Relaxed structures from a DFT study of interstitial Ni at the As core of the 30° Shockley partial in GaAs (F-43m)

They can include metastable forms and reference structures, such as a clean host or a free molecule. Learned potentials proposed many of the starting structures, and made any amorphous part.

The defect in the dipole's cell (As288Ga288Ni, charge -2), relaxed in r2SCAN:
577
Lattice="21.4436 -19.6645 0.9696 20.3312 19.6645 -0.8532 0 0 16.0337" pbc="T T T"
As 12.499 9.406 -0.369
Ga 28.734 10.254 -0.286
As 17.194 6.126 -0.194
As 24.159 6.128 -0.157
Ga 19.513 6.939 -0.158
Ga 26.464 6.951 -0.209
As 19.494 9.395 -0.168
As 26.437 9.402 -0.209
Ga 14.831 10.214 -0.241
Ga 21.812 10.213 -0.16
As 14.857 12.675 -0.21
As 21.822 12.668 -0.121
Ga 17.189 13.486 -0.134
Ga 24.138 13.493 -0.147
As 24.175 15.947 -0.071
Ga 15.079 0.399 0.038
As 17.252 15.941 -0.046
Ga 19.584 16.774 -0.015
As 12.786 -0.434 0.093
Ga 26.862 -2.858 0.227
Ga 12.939 -2.878 0.254
As 10.654 -3.699 0.421
As 31.644 -3.586 0.388
Ga 10.691 -6.141 0.459
Ga 31.625 -6.068 0.487
As 8.393 -6.975 0.601
Ga 6.161 -2.892 0.726
Ga 34 -2.808 0.858
As 6.366 -0.433 0.898
Ga 4.072 0.411 0.962
As 41.204 -0.428 1.111
Ga 38.924 0.412 1.166
As 4.251 2.873 1.206
As 34.161 -0.366 1.279
Ga 6.61 3.674 1.278
As 6.65 6.139 1.368
Ga 34.492 3.748 1.504
As 34.532 6.188 1.533
Ga 8.993 6.928 1.541
Ga 11.332 10.253 1.608
As 11.394 2.796 1.664
As 32.192 2.997 1.671
As 13.684 6.116 1.711
Ga 29.913 7.01 1.669
As 29.896 9.448 1.693
Ga 13.719 3.648 1.785
Ga 27.682 3.685 1.844
As 27.627 6.141 1.786
Ga 16.011 6.936 1.795
Ga 22.995 6.939 1.847
As 16.001 9.397 1.776
As 22.966 9.39 1.841
Ga 18.327 10.211 1.833
Ga 25.276 10.208 1.806
As 25.269 12.655 1.845
As 30.044 -0.408 1.947
As 18.436 2.855 1.893
As 25.386 2.858 1.902
Ga 20.745 3.67 1.907
As 20.683 6.123 1.853
As 18.345 12.669 1.871
Ga 20.668 13.49 1.892
As 16.292 -0.419 2.04
As 23.225 -0.42 2.035
Ga 18.579 0.403 2.021
Ga 25.523 0.405 2
As 20.72 15.945 1.977
Ga 23.043 16.781 1.958
Ga 11.608 0.362 2.095
As 18.732 -16.789 2.208
Ga 21.048 -15.961 2.177
As 21.113 -13.505 2.25
Ga 21.105 -6.139 2.247
As 21.048 -3.687 2.176
Ga 16.398 -2.87 2.18
Ga 23.358 -2.871 2.18
Ga 16.504 -12.667 2.308
Ga 23.435 -12.687 2.261
As 16.508 -10.219 2.327
As 23.456 -10.229 2.284
Ga 18.817 -9.405 2.284
Ga 25.782 -9.418 2.328
As 18.795 -6.954 2.261
As 25.772 -6.959 2.298
Ga 14.154 -6.14 2.325
As 14.107 -3.695 2.255
As 28.054 -3.68 2.275
Ga 30.374 -2.821 2.313
Ga 11.873 -9.4 2.44
Ga 28.097 -6.137 2.37
Ga 32.17 0.657 2.372
As 30.454 -10.257 2.474
As 11.849 -6.953 2.455
As 32.796 -6.933 2.528
Ga 9.532 -2.945 2.482
Ga 7.242 -6.189 2.635
As 7.244 -3.758 2.707
Ga 35.137 -6.15 2.752
As 35.191 -3.692 2.84
Ga 37.548 -2.892 2.937
As 2.871 -0.417 2.949
Ga 0.579 0.414 3.016
Ga 7.479 0.398 2.971
As 9.644 -0.622 3.131
As 37.785 -0.438 3.151
Ga 35.505 0.364 3.246
As 7.768 2.844 3.301
As 35.619 2.852 3.457
Ga 33.38 7.005 3.549
Ga 10.152 3.586 3.595
As 10.161 6.076 3.583
As 12.496 9.404 3.64
Ga 31.086 3.853 3.685
As 31.054 6.268 3.676
Ga 12.49 6.926 3.688
Ga 28.741 10.232 3.724
As 14.94 2.839 3.824
As 28.844 2.864 3.835
As 17.195 6.127 3.814
As 24.162 6.124 3.849
Ga 19.514 6.939 3.85
Ga 26.468 6.951 3.798
As 19.492 9.394 3.839
As 26.436 9.4 3.799
Ga 14.828 10.218 3.768
Ga 21.809 10.211 3.849
As 14.85 12.682 3.8
As 21.919 2.852 3.922
Ga 17.249 3.672 3.876
Ga 24.22 3.671 3.9
As 21.816 12.666 3.887
Ga 17.183 13.488 3.878
Ga 24.13 13.488 3.865
As 24.166 15.943 3.943
As 19.762 -0.417 4.036
As 26.633 -0.422 4.046
Ga 22.056 0.4 4.025
Ga 28.916 0.383 3.971
As 17.239 15.945 3.973
Ga 19.571 16.777 3.995
As 12.884 -0.424 4.106
Ga 15.162 0.387 4.054
As 22.193 -16.786 4.172
Ga 17.582 -15.966 4.229
Ga 24.529 -15.964 4.183
As 17.573 -3.688 4.189
As 24.536 -3.694 4.208
Ga 19.873 -2.868 4.165
Ga 26.851 -2.866 4.244
As 17.645 -13.507 4.294
As 24.594 -13.504 4.265
Ga 19.957 -12.687 4.261
Ga 26.928 -12.691 4.33
As 19.973 -10.23 4.284
As 26.955 -10.226 4.347
Ga 15.35 -9.404 4.339
Ga 22.289 -9.414 4.284
As 15.326 -6.958 4.318
As 22.272 -6.959 4.26
Ga 17.629 -6.138 4.262
Ga 24.592 -6.148 4.287
Ga 12.952 -2.876 4.27
As 13.046 -10.223 4.417
As 29.301 -6.935 4.401
As 31.659 -3.584 4.393
Ga 29.29 -9.411 4.452
Ga 10.719 -6.196 4.524
Ga 31.63 -6.068 4.493
As 10.677 -3.749 4.485
As 8.4 -6.992 4.619
Ga 6.148 -2.885 4.745
Ga 34.039 -2.846 4.85
As 6.263 -0.424 4.927
Ga 32.252 0.653 4.855
Ga 3.996 0.418 4.989
As 41.172 -0.422 5.122
Ni 10.367 -1.388 5.213
Ga 38.88 0.411 5.197
As 4.231 2.877 5.22
As 34.371 -0.432 5.273
Ga 6.587 3.686 5.29
As 6.642 6.147 5.378
Ga 34.512 3.754 5.476
As 34.539 6.192 5.53
As 32.229 2.977 5.633
Ga 8.99 6.923 5.554
Ga 11.329 10.252 5.617
As 11.393 2.797 5.675
As 13.682 6.11 5.719
Ga 29.907 7.008 5.709
As 29.896 9.44 5.717
Ga 13.726 3.641 5.79
Ga 27.673 3.685 5.823
As 27.621 6.139 5.796
Ga 16.009 6.933 5.802
As 15.999 9.393 5.783
As 22.961 9.384 5.849
Ga 18.325 10.206 5.841
Ga 25.27 10.197 5.815
As 30.242 -0.35 5.942
As 18.443 2.854 5.899
As 25.379 2.855 5.911
Ga 20.749 3.669 5.916
As 20.684 6.121 5.86
Ga 22.995 6.934 5.853
As 25.255 12.642 5.856
As 18.342 12.662 5.878
Ga 20.662 13.485 5.9
Ga 18.618 0.404 6.036
Ga 25.487 0.402 6.034
As 20.71 15.94 5.982
Ga 23.027 16.778 5.969
As 16.344 -0.426 6.059
As 23.201 -0.424 6.056
Ga 11.637 0.387 6.117
As 18.72 -16.789 6.219
Ga 21.04 -15.961 6.188
As 21.044 -3.689 6.184
Ga 16.414 -2.877 6.192
Ga 23.353 -2.875 6.19
As 21.109 -13.504 6.259
Ga 16.509 -12.666 6.311
Ga 23.433 -12.685 6.27
As 16.509 -10.218 6.333
As 23.456 -10.226 6.293
Ga 18.817 -9.405 6.291
Ga 25.784 -9.412 6.341
As 18.793 -6.955 6.269
As 25.779 -6.951 6.308
Ga 14.175 -6.157 6.335
Ga 21.103 -6.141 6.255
As 14.123 -3.71 6.261
As 28.077 -3.66 6.281
Ga 30.402 -2.784 6.312
Ga 11.893 -9.466 6.449
Ga 28.107 -6.123 6.377
As 30.452 -10.261 6.484
As 11.896 -7.04 6.467
As 32.791 -6.934 6.539
Ga 7.227 -6.216 6.644
As 7.186 -3.784 6.735
Ga 9.465 -3.025 6.657
Ga 35.13 -6.15 6.771
As 35.174 -3.69 6.874
Ga 37.525 -2.879 6.955
As 2.823 -0.421 6.966
Ga 0.552 0.417 7.02
Ga 7.289 0.414 7.008
As 9.488 -0.539 7.203
As 37.702 -0.418 7.193
Ga 35.41 0.446 7.327
As 7.741 2.842 7.308
As 35.599 2.905 7.476
Ga 10.149 3.562 7.617
As 10.154 6.059 7.593
Ga 33.385 6.972 7.563
As 12.493 9.398 7.647
Ga 31.087 3.728 7.672
As 31.075 6.177 7.675
Ga 12.484 6.919 7.694
Ga 28.731 10.231 7.733
As 14.949 2.843 7.83
As 28.814 2.884 7.835
As 17.197 6.127 7.822
Ga 26.462 6.94 7.809
As 19.49 9.392 7.849
As 26.432 9.389 7.808
Ga 14.826 10.209 7.776
As 14.852 12.671 7.806
Ga 28.999 0.44 7.907
As 21.921 2.851 7.933
Ga 17.258 3.672 7.882
Ga 24.222 3.672 7.911
As 24.156 6.123 7.86
Ga 19.515 6.938 7.858
Ga 21.806 10.207 7.858
As 21.807 12.66 7.898
Ga 17.183 13.483 7.883
Ga 24.119 13.482 7.876
As 26.699 -0.41 8.025
Ga 15.19 0.396 8.043
Ga 22.05 0.399 8.049
As 17.241 15.939 7.97
As 24.135 15.933 7.959
Ga 19.569 16.773 8.002
As 12.932 -0.438 8.081
As 19.763 -0.42 8.063
As 22.186 -16.785 8.182
Ga 17.58 -15.958 8.244
Ga 24.52 -15.958 8.199
As 17.577 -3.694 8.205
As 24.542 -3.686 8.215
Ga 19.876 -2.872 8.178
Ga 26.861 -2.859 8.245
As 17.641 -13.5 8.305
As 24.589 -13.5 8.276
Ga 19.955 -12.683 8.271
Ga 26.927 -12.699 8.349
As 19.972 -10.226 8.294
Ga 15.35 -9.417 8.35
Ga 22.289 -9.411 8.293
As 15.332 -6.969 8.335
As 22.274 -6.955 8.269
Ga 17.633 -6.144 8.276
Ga 24.594 -6.142 8.295
Ga 12.966 -2.896 8.261
As 13.05 -10.255 8.441
As 26.954 -10.232 8.36
As 29.297 -6.937 8.411
As 31.645 -3.584 8.405
Ga 29.288 -9.413 8.462
Ga 10.737 -6.295 8.489
Ga 31.625 -6.067 8.504
As 10.742 -3.893 8.495
As 8.397 -7.004 8.623
Ga 6.103 -2.891 8.771
Ga 34.001 -2.806 8.874
As 6.152 -0.43 8.977
Ga 3.912 0.426 9.017
As 41.179 -0.427 9.126
Ga 38.906 0.413 9.18
As 4.221 2.877 9.234
As 34.168 -0.364 9.295
Ga 6.595 3.66 9.319
As 6.642 6.128 9.398
Ga 34.493 3.746 9.525
As 34.533 6.186 9.558
Ga 8.989 6.917 9.563
Ga 11.329 10.25 9.624
As 11.421 2.785 9.685
As 32.192 2.996 9.689
As 13.687 6.118 9.725
Ga 29.912 6.997 9.686
As 29.899 9.432 9.71
As 9.567 -0.667 9.847
Ga 13.735 3.653 9.795
As 27.625 6.134 9.805
Ga 16.013 6.937 9.81
As 16 9.396 9.793
Ga 25.276 10.206 9.821
As 18.441 2.855 9.91
As 25.384 2.855 9.921
Ga 20.748 3.67 9.924
Ga 27.681 3.68 9.862
As 20.685 6.123 9.87
Ga 22.995 6.938 9.864
As 22.966 9.389 9.857
Ga 18.324 10.209 9.85
As 18.337 12.665 9.889
As 25.27 12.653 9.859
Ga 20.657 13.484 9.912
As 30.046 -0.407 9.965
Ga 25.522 0.403 10.021
As 20.696 15.939 9.997
Ga 23.01 16.774 9.984
As 16.322 -0.423 10.075
As 23.224 -0.421 10.061
Ga 11.754 0.356 10.058
Ga 18.601 0.404 10.053
As 18.723 -16.789 10.226
Ga 21.038 -15.958 10.197
As 21.047 -3.687 10.197
Ga 16.413 -2.876 10.202
Ga 23.357 -2.872 10.199
As 21.107 -13.502 10.267
Ga 16.504 -12.669 10.327
Ga 23.43 -12.684 10.281
As 16.508 -10.22 10.348
As 23.453 -10.227 10.302
Ga 18.817 -9.406 10.303
As 18.795 -6.955 10.284
As 25.771 -6.959 10.317
Ga 14.169 -6.158 10.342
Ga 21.105 -6.14 10.267
As 14.125 -3.709 10.27
As 28.054 -3.679 10.292
Ga 30.374 -2.821 10.33
Ga 25.779 -9.417 10.35
Ga 28.096 -6.136 10.387
Ga 32.173 0.656 10.39
As 30.451 -10.265 10.491
Ga 11.894 -9.468 10.466
As 11.891 -7.043 10.481
As 32.793 -6.936 10.545
Ga 9.582 -3.032 10.468
Ga 7.243 -6.187 10.647
As 7.255 -3.752 10.717
Ga 35.135 -6.152 10.769
As 35.188 -3.693 10.858
Ga 7.532 0.338 10.927
Ga 37.545 -2.892 10.957
As 2.776 -0.426 10.994
Ga 0.513 0.42 11.051
As 37.785 -0.439 11.175
Ga 35.506 0.363 11.268
As 7.811 2.794 11.308
As 35.617 2.852 11.479
Ga 10.184 3.571 11.625
As 10.167 6.065 11.597
Ga 33.383 7 11.582
Ga 31.087 3.852 11.704
As 31.054 6.266 11.696
Ga 12.492 6.926 11.702
As 12.496 9.404 11.655
Ga 28.741 10.229 11.735
As 14.94 2.848 11.84
As 17.196 6.126 11.83
Ga 26.467 6.951 11.815
As 26.437 9.399 11.814
Ga 14.827 10.218 11.786
As 14.848 12.682 11.818
As 21.918 2.852 11.941
As 28.845 2.864 11.854
Ga 17.253 3.671 11.892
Ga 24.219 3.671 11.919
As 24.162 6.124 11.867
Ga 19.514 6.938 11.866
As 19.493 9.393 11.856
Ga 21.81 10.211 11.866
As 21.816 12.664 11.902
Ga 17.181 13.487 11.898
Ga 24.13 13.489 11.877
As 24.167 15.941 11.949
Ga 15.13 0.396 12.046
Ga 28.918 0.383 11.99
As 17.234 15.943 11.994
Ga 19.564 16.776 12.02
As 12.861 -0.439 12.114
As 19.756 -0.416 12.074
As 26.635 -0.421 12.065
Ga 22.052 0.4 12.053
As 22.179 -16.784 12.193
Ga 24.517 -15.957 12.211
As 17.573 -3.687 12.218
As 24.536 -3.693 12.227
Ga 19.873 -2.868 12.188
Ga 17.579 -15.965 12.25
As 17.644 -13.507 12.315
As 24.587 -13.5 12.286
Ga 19.955 -12.686 12.282
As 19.972 -10.23 12.304
Ga 22.288 -9.414 12.304
As 15.326 -6.956 12.348
As 22.272 -6.959 12.28
Ga 17.629 -6.137 12.286
Ga 24.591 -6.146 12.305
Ga 12.958 -2.892 12.267
Ga 26.852 -2.866 12.261
Ga 26.927 -12.7 12.359
As 26.955 -10.232 12.368
Ga 15.35 -9.403 12.362
As 29.3 -6.937 12.417
As 31.659 -3.585 12.41
As 13.05 -10.23 12.464
Ga 29.289 -9.413 12.469
Ga 10.722 -6.21 12.476
Ga 31.63 -6.069 12.51
As 10.703 -3.787 12.476
As 8.405 -6.997 12.623
Ga 6.143 -2.875 12.756
Ga 34.038 -2.847 12.869
As 6.261 -0.418 12.912
Ga 32.254 0.652 12.874
Ga 3.994 0.412 12.969
As 41.16 -0.424 13.17
Ga 38.873 0.411 13.231
As 4.242 2.868 13.228
As 34.373 -0.434 13.294
Ga 6.619 3.635 13.304
As 6.653 6.113 13.391
Ga 34.512 3.753 13.501
As 34.54 6.192 13.56
Ga 8.992 6.919 13.565
Ga 11.329 10.25 13.633
As 9.444 -0.572 13.738
As 11.42 2.79 13.7
As 32.229 2.976 13.653
As 13.689 6.122 13.734
Ga 29.908 7.016 13.727
As 29.895 9.451 13.734
Ga 13.727 3.657 13.807
Ga 27.674 3.689 13.84
As 27.622 6.144 13.813
Ga 16.014 6.939 13.818
As 16.004 9.398 13.8
Ga 25.278 10.212 13.83
As 18.436 2.855 13.92
As 25.38 2.858 13.929
Ga 20.745 3.669 13.934
As 20.684 6.123 13.878
Ga 22.996 6.939 13.87
As 22.968 9.391 13.865
Ga 18.329 10.21 13.857
As 18.348 12.666 13.895
As 25.273 12.66 13.864
Ga 20.67 13.488 13.917
As 30.244 -0.351 13.96
As 20.723 15.943 13.998
Ga 23.045 16.779 13.98
As 16.275 -0.416 14.085
As 23.203 -0.423 14.076
Ga 11.619 0.341 14.083
Ga 18.571 0.404 14.059
Ga 25.489 0.404 14.053
As 18.718 -16.789 14.24
Ga 21.037 -15.961 14.21
As 21.045 -3.689 14.205
Ga 16.4 -2.868 14.213
Ga 23.353 -2.874 14.209
As 21.108 -13.504 14.279
Ga 16.509 -12.664 14.332
Ga 23.431 -12.684 14.292
As 23.457 -10.226 14.312
Ga 18.817 -9.405 14.311
As 18.793 -6.954 14.291
As 25.78 -6.951 14.325
Ga 21.103 -6.14 14.275
As 14.109 -3.694 14.285
As 28.077 -3.66 14.297
Ga 30.402 -2.784 14.329
As 16.509 -10.216 14.356
Ga 25.784 -9.411 14.357
Ga 14.157 -6.142 14.355
Ga 28.108 -6.123 14.393
As 30.453 -10.264 14.498
Ga 11.88 -9.419 14.478
As 11.861 -6.98 14.487
Ga 9.535 -2.865 14.451
As 32.791 -6.935 14.556
Ga 7.247 -6.178 14.645
As 7.261 -3.746 14.714
Ga 35.13 -6.15 14.789
As 35.174 -3.69 14.893
Ga 7.577 0.365 14.939
Ga 37.525 -2.88 14.976
As 2.877 -0.422 14.986
Ga 0.593 0.415 15.048
As 37.7 -0.42 15.223
As 7.795 2.82 15.329
Ga 35.409 0.444 15.351
As 35.601 2.901 15.496
Ga 10.165 3.592 15.619
As 10.166 6.079 15.605
Ga 33.377 6.995 15.583
Ga 31.087 3.734 15.689
As 31.074 6.185 15.693
Ga 12.494 6.929 15.711
As 14.932 2.85 15.85
Ga 29.001 0.442 15.923
As 28.816 2.887 15.852
Ga 17.248 3.669 15.904
Ga 24.222 3.676 15.927
As 26.703 -0.409 16.041
As 21.919 2.853 15.95
As 19.748 -0.419 16.072
Ga 22.04 0.401 16.061
As 22.2 -16.786 16.196
Ga 24.536 -15.965 16.208
As 17.57 -3.689 16.221
As 24.544 -3.686 16.232
Ga 19.87 -2.87 16.194
Ga 17.581 -15.959 16.263
As 17.643 -13.501 16.323
As 24.596 -13.506 16.291
Ga 19.956 -12.684 16.29
As 19.974 -10.227 16.311
Ga 22.291 -9.411 16.311
As 22.276 -6.955 16.286
Ga 17.624 -6.139 16.292
Ga 24.596 -6.141 16.311
Ga 26.935 -12.704 16.353
As 26.957 -10.235 16.37
Ga 15.344 -9.406 16.368
As 15.319 -6.958 16.352
As 29.297 -6.937 16.426
As 13.038 -10.224 16.463
Ga 29.289 -9.413 16.475
